Relaxed crystal structures

Co3PtTe8 (C2/m), relaxed in r2SCAN+rVV10:
{"group": "C2/m", "cell": {"a": 10.89, "b": 7.677, "c": 8.583, "beta": 129.21}, "sites": [["Co", "2a", 0, 0, 0], ["Co", "4f", 0.25, 0.25, 0.5], ["Pt", "2b", 0, 0.5, 0], ["Te", "4i", 0.048, 0, 0.3342], ["Te", "4i", 0.4462, 0, 0.651], ["Te", "8j", 0.2085, 0.2391, 0.1733]]}

TlLa4Te3 (I4/mmm), relaxed in r2SCAN+rVV10:
{"group": "I4/mmm", "cell": {"a": 6.481, "c": 12.99}, "sites": [["Tl", "2a", 0, 0, 0], ["La", "4c", 0, 0.5, 0], ["La", "4e", 0, 0, 0.2481], ["Te", "2b", 0, 0, 0.5], ["Te", "4d", 0, 0.5, 0.25]]}

TlLa4Te3 (Pm-3m), relaxed in r2SCAN+rVV10:
{"group": "Pm-3m", "cell": {"a": 6.48}, "sites": [["Tl", "1a", 0, 0, 0], ["Te", "3c", 0, 0.5, 0.5], ["La", "3d", 0.5, 0, 0], ["La", "1b", 0.5, 0.5, 0.5]]}

La4BiTe7 (P-4m2), relaxed in r2SCAN+rVV10:
{"group": "P-4m2", "cell": {"a": 4.528, "c": 18.718}, "sites": [["La", "2g", 0, 0.5, 0.1416], ["La", "2g", 0, 0.5, 0.6355], ["Bi", "1a", 0, 0, 0], ["Te", "1b", 0.5, 0.5, 0], ["Te", "1c", 0.5, 0.5, 0.5], ["Te", "1d", 0, 0, 0.5], ["Te", "2g", 0, 0.5, 0.3188], ["Te", "2g", 0, 0.5, 0.8133]]}

Y4BiTe7 (P-4m2), relaxed in r2SCAN+rVV10:
{"group": "P-4m2", "cell": {"a": 4.404, "c": 17.97}, "sites": [["Y", "2g", 0, 0.5, 0.1402], ["Y", "2g", 0, 0.5, 0.6349], ["Bi", "1a", 0, 0, 0], ["Te", "1b", 0.5, 0.5, 0], ["Te", "1c", 0.5, 0.5, 0.5], ["Te", "1d", 0, 0, 0.5], ["Te", "2g", 0, 0.5, 0.3165], ["Te", "2g", 0, 0.5, 0.8111]]}

La4BiTe7 (P-42m), relaxed in r2SCAN+rVV10:
{"group": "P-42m", "cell": {"a": 6.401, "c": 9.358}, "sites": [["Bi", "1a", 0, 0, 0], ["Te", "1d", 0.5, 0.5, 0], ["Te", "2e", 0.5, 0, 0], ["La", "4n", 0.2516, 0.2516, 0.277], ["Te", "4n", 0.2497, 0.2497, 0.6321]]}

La2BiTe5 (Amm2), relaxed in r2SCAN+rVV10:
{"group": "Amm2", "cell": {"a": 4.415, "b": 4.405, "c": 26.966}, "sites": [["La", "2a", 0, 0, 0.169], ["La", "2b", 0.5, 0, 0.8272], ["Te", "2a", 0, 0, 0.2928], ["Te", "2b", 0.5, 0, 0.7021], ["Bi", "2b", 0.5, 0, 0.0564], ["Te", "2a", 0, 0, 0.5752], ["Te", "2b", 0.5, 0, 0.4241], ["Te", "2a", 0, 0, 0.9244]]}
